Relaxed structures: SrPdAuSi2

A uniaxial stress strained SrPdAuSi2 along [110]. Positive strain is tensile. The atoms and the rest of the lattice relaxed, so that the only stress is the imposed one.

SrPdAuSi2 (I-4m2), relaxed in rev-vdW-DF2 (VASP):
{"group": "I-4m2", "cell": {"a": 4.383, "c": 9.966}, "sites": [["Au", "2c", 0, 0.5, 0.25], ["Pd", "2d", 0, 0.5, 0.75], ["Si", "4e", 0, 0, 0.3787], ["Sr", "2a", 0, 0, 0]]}

SrPdAuSi2 (I-4m2), -2.4% uniaxial strain along [110], relaxed in r2SCAN (our DFT code):
{"group": "F222", "cell": {"a": 6.039, "b": 6.255, "c": 10.041}, "sites": [["Au", "4c", 0.25, 0.25, 0.25], ["Pd", "4d", 0.25, 0.25, 0.75], ["Si", "8g", 0, 0, 0.3792], ["Sr", "4a", 0, 0, 0]]}

SrPdAuSi2 (I-4m2), -2.4% uniaxial strain along [110], relaxed in PBEsol (our DFT code):
{"group": "F222", "cell": {"a": 5.983, "b": 6.198, "c": 10.0}, "sites": [["Au", "4c", 0.25, 0.25, 0.25], ["Pd", "4d", 0.25, 0.25, 0.75], ["Si", "8g", 0, 0, 0.3791], ["Sr", "4a", 0, 0, 0]]}

SrPdAuSi2 (I-4m2), -2.4% uniaxial strain along [110], relaxed in rev-vdW-DF2 (VASP):
{"group": "F222", "cell": {"a": 6.049, "b": 6.264, "c": 10.027}, "sites": [["Au", "4c", 0.25, 0.25, 0.25], ["Pd", "4d", 0.25, 0.25, 0.75], ["Si", "8g", 0, 0, 0.3794], ["Sr", "4a", 0, 0, 0]]}

SrPdAuSi2 (I-4m2), -2.4% uniaxial strain along [110], relaxed in vdW-DF2 (VASP):
{"group": "F222", "cell": {"a": 6.343, "b": 6.586, "c": 10.127}, "sites": [["Au", "4c", 0.25, 0.25, 0.25], ["Pd", "4d", 0.25, 0.25, 0.75], ["Si", "8g", 0, 0, 0.3798], ["Sr", "4a", 0, 0, 0]]}

SrPdAuSi2 (I-4m2), -2.4% uniaxial strain along [110], relaxed in r2SCAN+SOC (our DFT code):
{"group": "F222", "cell": {"a": 6.029, "b": 6.244, "c": 10.039}, "sites": [["Au", "4c", 0.25, 0.25, 0.25], ["Pd", "4d", 0.25, 0.25, 0.75], ["Si", "8g", 0, 0, 0.3789], ["Sr", "4a", 0, 0, 0]]}

SrPdAuSi2 (I-4m2), -2.4% uniaxial strain along [110], relaxed in HSE06 (our DFT code):
{"group": "F222", "cell": {"a": 6.059, "b": 6.257, "c": 10.004}, "sites": [["Au", "4c", 0.25, 0.25, 0.25], ["Pd", "4d", 0.25, 0.25, 0.75], ["Si", "8g", 0, 0, 0.3795], ["Sr", "4a", 0, 0, 0]]}

SrPdAuSi2 (I-4m2), -1.2% uniaxial strain along [110], relaxed in r2SCAN (our DFT code):
{"group": "F222", "cell": {"a": 6.113, "b": 6.221, "c": 10.013}, "sites": [["Au", "4c", 0.25, 0.25, 0.25], ["Pd", "4d", 0.25, 0.25, 0.75], ["Si", "8g", 0, 0, 0.3789], ["Sr", "4a", 0, 0, 0]]}

SrPdAuSi2 (I-4m2), -1.2% uniaxial strain along [110], relaxed in PBEsol (our DFT code):
{"group": "F222", "cell": {"a": 6.057, "b": 6.164, "c": 9.97}, "sites": [["Au", "4c", 0.25, 0.25, 0.25], ["Pd", "4d", 0.25, 0.25, 0.75], ["Si", "8g", 0, 0, 0.3787], ["Sr", "4a", 0, 0, 0]]}

SrPdAuSi2 (I-4m2), -1.2% uniaxial strain along [110], relaxed in rev-vdW-DF2 (VASP):
{"group": "F222", "cell": {"a": 6.123, "b": 6.231, "c": 9.997}, "sites": [["Au", "4c", 0.25, 0.25, 0.25], ["Pd", "4d", 0.25, 0.25, 0.75], ["Si", "8g", 0, 0, 0.3791], ["Sr", "4a", 0, 0, 0]]}

SrPdAuSi2 (I-4m2), -1.2% uniaxial strain along [110], relaxed in vdW-DF2 (VASP):
{"group": "F222", "cell": {"a": 6.421, "b": 6.541, "c": 10.103}, "sites": [["Au", "4c", 0.25, 0.25, 0.25], ["Pd", "4d", 0.25, 0.25, 0.75], ["Si", "8g", 0, 0, 0.3797], ["Sr", "4a", 0, 0, 0]]}

SrPdAuSi2 (I-4m2), -1.2% uniaxial strain along [110], relaxed in r2SCAN+SOC (our DFT code):
{"group": "F222", "cell": {"a": 6.103, "b": 6.211, "c": 10.011}, "sites": [["Au", "4c", 0.25, 0.25, 0.25], ["Pd", "4d", 0.25, 0.25, 0.75], ["Si", "8g", 0, 0, 0.3786], ["Sr", "4a", 0, 0, 0]]}

SrPdAuSi2 (I-4m2), -1.2% uniaxial strain along [110], relaxed in HSE06 (our DFT code):
{"group": "F222", "cell": {"a": 6.133, "b": 6.234, "c": 9.959}, "sites": [["Au", "4c", 0.25, 0.25, 0.25], ["Pd", "4d", 0.25, 0.25, 0.75], ["Si", "8g", 0, 0, 0.3787], ["Sr", "4a", 0, 0, 0]]}

SrPdAuSi2 (I-4m2), +1.2% uniaxial strain along [110], relaxed in r2SCAN (our DFT code):
{"group": "F222", "cell": {"a": 6.155, "b": 6.261, "c": 9.954}, "sites": [["Au", "4d", 0.25, 0.25, 0.75], ["Pd", "4c", 0.25, 0.25, 0.25], ["Si", "8g", 0, 0, 0.3782], ["Sr", "4a", 0, 0, 0]]}

SrPdAuSi2 (I-4m2), +1.2% uniaxial strain along [110], relaxed in PBEsol (our DFT code):
{"group": "F222", "cell": {"a": 6.098, "b": 6.204, "c": 9.91}, "sites": [["Au", "4d", 0.25, 0.25, 0.75], ["Pd", "4c", 0.25, 0.25, 0.25], ["Si", "8g", 0, 0, 0.3779], ["Sr", "4a", 0, 0, 0]]}

SrPdAuSi2 (I-4m2), +1.2% uniaxial strain along [110], relaxed in rev-vdW-DF2 (VASP):
{"group": "F222", "cell": {"a": 6.167, "b": 6.272, "c": 9.933}, "sites": [["Au", "4d", 0.25, 0.25, 0.75], ["Pd", "4c", 0.25, 0.25, 0.25], ["Si", "8g", 0, 0, 0.3783], ["Sr", "4a", 0, 0, 0]]}

SrPdAuSi2 (I-4m2), +1.2% uniaxial strain along [110], relaxed in vdW-DF2 (VASP):
{"group": "F222", "cell": {"a": 6.462, "b": 6.577, "c": 10.044}, "sites": [["Au", "4d", 0.25, 0.25, 0.75], ["Pd", "4c", 0.25, 0.25, 0.25], ["Si", "8g", 0, 0, 0.3791], ["Sr", "4a", 0, 0, 0]]}

SrPdAuSi2 (I-4m2), +1.2% uniaxial strain along [110], relaxed in r2SCAN+SOC (our DFT code):
{"group": "F222", "cell": {"a": 6.146, "b": 6.252, "c": 9.951}, "sites": [["Au", "4d", 0.25, 0.25, 0.75], ["Pd", "4c", 0.25, 0.25, 0.25], ["Si", "8g", 0, 0, 0.3779], ["Sr", "4a", 0, 0, 0]]}

SrPdAuSi2 (I-4m2), +1.2% uniaxial strain along [110], relaxed in HSE06 (our DFT code):
{"group": "F222", "cell": {"a": 6.18, "b": 6.282, "c": 9.887}, "sites": [["Au", "4d", 0.25, 0.25, 0.75], ["Pd", "4c", 0.25, 0.25, 0.25], ["Si", "8g", 0, 0, 0.3778], ["Sr", "4a", 0, 0, 0]]}

SrPdAuSi2 (I-4m2), +2.4% uniaxial strain along [110], relaxed in r2SCAN (our DFT code):
{"group": "F222", "cell": {"a": 6.126, "b": 6.336, "c": 9.921}, "sites": [["Au", "4d", 0.25, 0.25, 0.75], ["Pd", "4c", 0.25, 0.25, 0.25], ["Si", "8g", 0, 0, 0.3777], ["Sr", "4a", 0, 0, 0]]}

SrPdAuSi2 (I-4m2), +2.4% uniaxial strain along [110], relaxed in PBEsol (our DFT code):
{"group": "F222", "cell": {"a": 6.067, "b": 6.278, "c": 9.877}, "sites": [["Au", "4d", 0.25, 0.25, 0.75], ["Pd", "4c", 0.25, 0.25, 0.25], ["Si", "8g", 0, 0, 0.3774], ["Sr", "4a", 0, 0, 0]]}

SrPdAuSi2 (I-4m2), +2.4% uniaxial strain along [110], relaxed in rev-vdW-DF2 (VASP):
{"group": "F222", "cell": {"a": 6.138, "b": 6.347, "c": 9.898}, "sites": [["Au", "4d", 0.25, 0.25, 0.75], ["Pd", "4c", 0.25, 0.25, 0.25], ["Si", "8g", 0, 0, 0.3778], ["Sr", "4a", 0, 0, 0]]}

SrPdAuSi2 (I-4m2), +2.4% uniaxial strain along [110], relaxed in vdW-DF2 (VASP):
{"group": "F222", "cell": {"a": 6.431, "b": 6.655, "c": 10.008}, "sites": [["Au", "4d", 0.25, 0.25, 0.75], ["Pd", "4c", 0.25, 0.25, 0.25], ["Si", "8g", 0, 0, 0.3786], ["Sr", "4a", 0, 0, 0]]}

SrPdAuSi2 (I-4m2), +2.4% uniaxial strain along [110], relaxed in r2SCAN+SOC (our DFT code):
{"group": "F222", "cell": {"a": 6.117, "b": 6.326, "c": 9.918}, "sites": [["Au", "4d", 0.25, 0.25, 0.75], ["Pd", "4c", 0.25, 0.25, 0.25], ["Si", "8g", 0, 0, 0.3775], ["Sr", "4a", 0, 0, 0]]}

SrPdAuSi2 (I-4m2), +2.4% uniaxial strain along [110], relaxed in HSE06 (our DFT code):
{"group": "F222", "cell": {"a": 6.15, "b": 6.357, "c": 9.861}, "sites": [["Au", "4d", 0.25, 0.25, 0.75], ["Pd", "4c", 0.25, 0.25, 0.25], ["Si", "8g", 0, 0, 0.3777], ["Sr", "4a", 0, 0, 0]]}

SrPdAuSi2 (I-4m2), +2.4% uniaxial strain along [110], other dimensions held, relaxed in r2SCAN (our DFT code):
{"group": "F222", "cell": {"a": 6.187, "b": 6.336, "c": 9.985}, "sites": [["Au", "4d", 0.25, 0.25, 0.75], ["Pd", "4c", 0.25, 0.25, 0.25], ["Si", "8g", 0, 0, 0.3773], ["Sr", "4a", 0, 0, 0]]}

SrPdAuSi2 (I-4m2), +2.4% uniaxial strain along [110], other dimensions held, relaxed in PBEsol (our DFT code):
{"group": "F222", "cell": {"a": 6.13, "b": 6.278, "c": 9.94}, "sites": [["Au", "4d", 0.25, 0.25, 0.75], ["Pd", "4c", 0.25, 0.25, 0.25], ["Si", "8g", 0, 0, 0.3769], ["Sr", "4a", 0, 0, 0]]}

SrPdAuSi2 (I-4m2), +2.4% uniaxial strain along [110], other dimensions held, relaxed in rev-vdW-DF2 (VASP):
{"group": "F222", "cell": {"a": 6.198, "b": 6.347, "c": 9.966}, "sites": [["Au", "4d", 0.25, 0.25, 0.75], ["Pd", "4c", 0.25, 0.25, 0.25], ["Si", "8g", 0, 0, 0.3774], ["Sr", "4a", 0, 0, 0]]}

SrPdAuSi2 (I-4m2), +2.4% uniaxial strain along [110], other dimensions held, relaxed in vdW-DF2 (VASP):
{"group": "F222", "cell": {"a": 6.499, "b": 6.655, "c": 10.079}, "sites": [["Au", "4d", 0.25, 0.25, 0.75], ["Pd", "4c", 0.25, 0.25, 0.25], ["Si", "8g", 0, 0, 0.3785], ["Sr", "4a", 0, 0, 0]]}

SrPdAuSi2 (I-4m2), +2.4% uniaxial strain along [110], other dimensions held, relaxed in r2SCAN+SOC (our DFT code):
{"group": "F222", "cell": {"a": 6.178, "b": 6.326, "c": 9.982}, "sites": [["Au", "4d", 0.25, 0.25, 0.75], ["Pd", "4c", 0.25, 0.25, 0.25], ["Si", "8g", 0, 0, 0.377], ["Sr", "4a", 0, 0, 0]]}

SrPdAuSi2 (I-4m2), +2.4% uniaxial strain along [110], other dimensions held, relaxed in HSE06 (our DFT code):
{"group": "F222", "cell": {"a": 6.208, "b": 6.357, "c": 9.919}, "sites": [["Au", "4d", 0.25, 0.25, 0.75], ["Pd", "4c", 0.25, 0.25, 0.25], ["Si", "8g", 0, 0, 0.3773], ["Sr", "4a", 0, 0, 0]]}
